Crystal record: Y4TeSe3At4 (Cm)

This crystal was derived from LaSAt (R-3m; itself a constructed crystal) by replacing 75% of the S by Se in an ordered pattern, then replacing S by Te, then replacing La by Y. Relaxed with rVV10 (VASP) in place of rVV10 (our DFT code), this cell has proportions that differ by 11%, so its geometry is uncertain.

Structure relaxed by r2SCAN+D3(BJ) in our DFT code. Relaxed separately: the hybrid HSE06+D3(BJ) (our DFT code).

Computing times, on virtual CPUs of a shared AMD EPYC server
Method | k-points | One run
r2SCAN+D3(BJ) (our DFT code) | 5×3×5 | 3.2 min on 2 CPUs
SCAN+rVV10 (VASP) | 5×3×5 | not given
HSE06+D3(BJ) (our DFT code) | 4×2×4 | 1.8 min on 8 CPUs
DD-r2SCANH+SOC (our DFT code) | 3×2×3 | 5.7 min on 16 CPUs
One run is the wall time to compute the 12-atom cell from scratch, at fixed geometry with those k-points, plus any analysis of its bands, orbitals and charges, which differs between methods. One run of DD-r2SCANH+SOC (our DFT code) leaves out the run for its permittivity. Semilocal runs correct the energies, forces and stresses of HSE06+D3(BJ) (our DFT code) for a coarse k-mesh, and a single run's time leaves them out.

Spin-orbit coupling is left out of the properties listed below, though the crystal holds Te. Spin-orbit coupling splits the 6p bands of At by 2 eV or more, so the gaps, masses and densities of states of a method without it are rough. HSE06+D3(BJ) (our DFT code): In tests on layered crystals, this functional made a layer's own lattice about 1% too small, and put the layers about 3% too close. The HSE06+D3(BJ) k-mesh is coarse, which can put its gap about 0.05 eV off.

data_Y4TeSe3At4
_symmetry_space_group_name_H-M 'Cm'
_symmetry_Int_Tables_number 8
_cell_length_a 23.088
_cell_length_b 4.63
_cell_length_c 8.117
_cell_angle_alpha 90
_cell_angle_beta 96.56
_cell_angle_gamma 90
loop_
_atom_site_label
_atom_site_fract_x
_atom_site_fract_y
_atom_site_fract_z
Te1 0.2961 0 0.1012
Se1 0.7962 0 0.5993
Se2 0.7005 0 0.8967
Se3 0.2019 0 0.4008
Y1 0.1616 0 0.0526
Y2 0.6657 0 0.5562
Y3 0.8388 0 0.9297
Y4 0.336 0 0.4592
At1 0.075 0 0.6887
At2 0.5747 0 0.1942
At3 0.9253 0 0.3163
At4 0.4281 0 0.8051

Property | r2SCAN+D3(BJ) | HSE06+D3(BJ)
Band gap (eV) | 2.09 | 2.36
Formation energy (eV/atom) | −1.818 | −1.820
Volume per atom (Å³) | 35.92 | 33.84

In r2SCAN+D3(BJ) the valence edge is mainly At p and Se p; the conduction edge is mainly Y d. In VASP, rVV10 gives a band gap of 1.29 eV (while in our DFT code it gives 1.57 eV). The machine-learned potential PET-MAD-S 1.6+D3(BJ) has no result, as it relaxes the crystal to another structure.

At 0 K, r2SCAN+D3(BJ) finds no imaginary vibration at the zone centre.